Relaxed structures from a DFT study of cyclo[C(CHC)CCHCHCCH(O)] adsorbed on Ru(10-15)

They can include metastable forms and reference structures, such as a clean host or a free molecule. Learned potentials proposed many of the starting structures, and made any amorphous part.

A slab (C8H4ORu80), relaxed in rev-vdW-DF2 with the first 40 atoms held:
93
Lattice="12.5651 0 0 -1.1695 10.7792 0 0 0 22.5" pbc="T T F"
Ru 6.883 0.747 6
Ru 6.591 3.442 6
Ru 6.299 6.136 6
Ru 6.006 8.831 6
Ru 0.308 0.034 6.134
Ru 0.016 2.728 6.134
Ru -0.276 5.423 6.134
Ru -0.569 8.118 6.134
Ru 4.544 1.856 6.804
Ru 4.252 4.551 6.804
Ru 3.96 7.246 6.804
Ru 3.667 9.941 6.804
Ru 10.535 1.143 6.937
Ru 10.242 3.838 6.937
Ru 9.95 6.533 6.937
Ru 9.657 9.227 6.937
Ru 2.498 0.271 7.607
Ru 2.205 2.966 7.607
Ru 1.913 5.661 7.607
Ru 1.621 8.355 7.607
Ru 8.196 2.252 7.741
Ru 7.903 4.947 7.741
Ru 7.611 7.642 7.741
Ru 7.318 10.337 7.741
Ru 0.159 1.381 8.411
Ru -0.134 4.075 8.411
Ru -0.426 6.77 8.411
Ru -0.718 9.465 8.411
Ru 6.149 0.667 8.544
Ru 5.857 3.362 8.544
Ru 5.564 6.057 8.544
Ru 5.272 8.752 8.544
Ru 10.385 2.49 9.214
Ru 10.092 5.185 9.214
Ru 9.8 7.88 9.214
Ru 9.508 10.574 9.214
Ru 3.81 1.777 9.348
Ru 3.518 4.471 9.348
Ru 3.225 7.166 9.348
Ru 2.933 9.861 9.348
Ru 8.369 0.908 10.009
Ru 8.082 3.6 10.002
Ru 7.766 6.295 10.008
Ru 7.462 8.993 10
Ru 1.766 0.195 10.112
Ru 1.454 2.882 10.12
Ru 1.183 5.579 10.127
Ru 0.891 8.272 10.12
Ru 5.975 1.998 10.749
Ru 5.672 4.726 10.796
Ru 5.403 7.405 10.812
Ru 5.116 10.091 10.823
Ru 11.986 1.292 10.937
Ru 11.692 4.01 10.937
Ru 11.097 9.378 10.933
Ru 11.387 6.685 10.95
Ru 3.914 0.378 11.63
Ru 3.566 3.172 11.595
Ru 3.053 8.516 11.649
Ru 3.347 5.821 11.655
Ru 9.053 7.824 11.709
Ru 8.755 10.464 11.725
Ru 9.613 2.377 11.787
Ru 9.303 5.095 11.803
Ru 1.585 1.53 12.338
Ru 1.005 6.928 12.347
Ru 0.696 9.625 12.325
Ru 7.252 3.483 12.408
Ru 1.277 4.227 12.357
Ru 7.567 0.835 12.494
Ru 6.984 6.239 12.539
Ru 6.688 8.886 12.467
Ru 11.937 2.668 13.076
Ru 11.54 5.352 13.104
Ru 11.331 8.064 13.093
Ru 11.026 10.705 13.087
Ru 5.188 1.892 13.168
Ru 4.7 7.375 13.247
Ru 5.059 4.513 13.293
Ru 4.525 10.044 13.351
O 10.082 2.516 13.896
C 9.64 4.915 13.908
C 6.494 0.97 14.318
C 8.664 5.93 14.268
C 6.866 4.177 14.429
C 7.863 3.132 14.505
H 8.998 6.953 14.482
C 9.367 3.559 14.565
C 7.321 5.57 14.621
C 7.679 1.653 14.672
H 8.499 1.137 15.19
H 6.767 6.215 15.311
H 9.722 3.574 15.619

A slab (C8H4ORu80), relaxed in rev-vdW-DF2 with the first 40 atoms held:
93
Lattice="12.5651 0 0 -1.1695 10.7792 0 0 0 22.5" pbc="T T F"
Ru 6.883 0.747 6
Ru 6.591 3.442 6
Ru 6.299 6.136 6
Ru 6.006 8.831 6
Ru 0.308 0.034 6.134
Ru 0.016 2.728 6.134
Ru -0.276 5.423 6.134
Ru -0.569 8.118 6.134
Ru 4.544 1.856 6.804
Ru 4.252 4.551 6.804
Ru 3.96 7.246 6.804
Ru 3.667 9.941 6.804
Ru 10.535 1.143 6.937
Ru 10.242 3.838 6.937
Ru 9.95 6.533 6.937
Ru 9.657 9.227 6.937
Ru 2.498 0.271 7.607
Ru 2.205 2.966 7.607
Ru 1.913 5.661 7.607
Ru 1.621 8.355 7.607
Ru 8.196 2.252 7.741
Ru 7.903 4.947 7.741
Ru 7.611 7.642 7.741
Ru 7.318 10.337 7.741
Ru 0.159 1.381 8.411
Ru -0.134 4.075 8.411
Ru -0.426 6.77 8.411
Ru -0.718 9.465 8.411
Ru 6.149 0.667 8.544
Ru 5.857 3.362 8.544
Ru 5.564 6.057 8.544
Ru 5.272 8.752 8.544
Ru 10.385 2.49 9.214
Ru 10.092 5.185 9.214
Ru 9.8 7.88 9.214
Ru 9.508 10.574 9.214
Ru 3.81 1.777 9.348
Ru 3.518 4.471 9.348
Ru 3.225 7.166 9.348
Ru 2.933 9.861 9.348
Ru 8.346 0.927 9.987
Ru 8.068 3.601 10.012
Ru 7.747 6.293 9.994
Ru 7.44 8.976 9.983
Ru 1.774 0.196 10.136
Ru 1.466 2.895 10.12
Ru 1.173 5.578 10.129
Ru 0.891 8.284 10.136
Ru 5.996 2.02 10.787
Ru 5.701 4.703 10.805
Ru 5.399 7.396 10.789
Ru 5.084 10.08 10.777
Ru 11.979 1.296 10.947
Ru 11.389 6.703 10.947
Ru 11.126 9.396 10.928
Ru 11.671 3.986 10.973
Ru 3.611 3.112 11.649
Ru 3.028 8.513 11.647
Ru 8.786 10.487 11.632
Ru 3.953 0.424 11.686
Ru 9.335 5.141 11.732
Ru 3.343 5.818 11.667
Ru 9.058 7.796 11.734
Ru 9.587 2.456 11.84
Ru 1.604 1.559 12.324
Ru 0.992 6.917 12.346
Ru 1.252 4.227 12.357
Ru 0.672 9.62 12.356
Ru 7.688 0.731 12.54
Ru 7.294 3.591 12.489
Ru 6.943 6.181 12.465
Ru 6.733 8.88 12.473
Ru 11.883 2.601 13.139
Ru 11.594 5.39 13.098
Ru 11.206 8.075 13.109
Ru 4.985 4.663 13.232
Ru 4.74 7.327 13.227
Ru 10.837 10.72 13.161
Ru 5.394 1.965 13.293
C 9.285 9.236 13.333
Ru 4.544 10.024 13.306
C 8.681 2.152 13.754
C 8.067 9.373 14.157
O 10.894 1.195 14.434
C 7.465 10.724 14.397
C 7.196 0.143 14.536
C 7.444 2.623 14.519
C 9.5 1.234 14.692
H 7.887 8.626 14.947
C 6.666 1.458 14.973
H 7.492 3.494 15.19
H 9.399 1.528 15.756
H 6.069 1.536 15.894
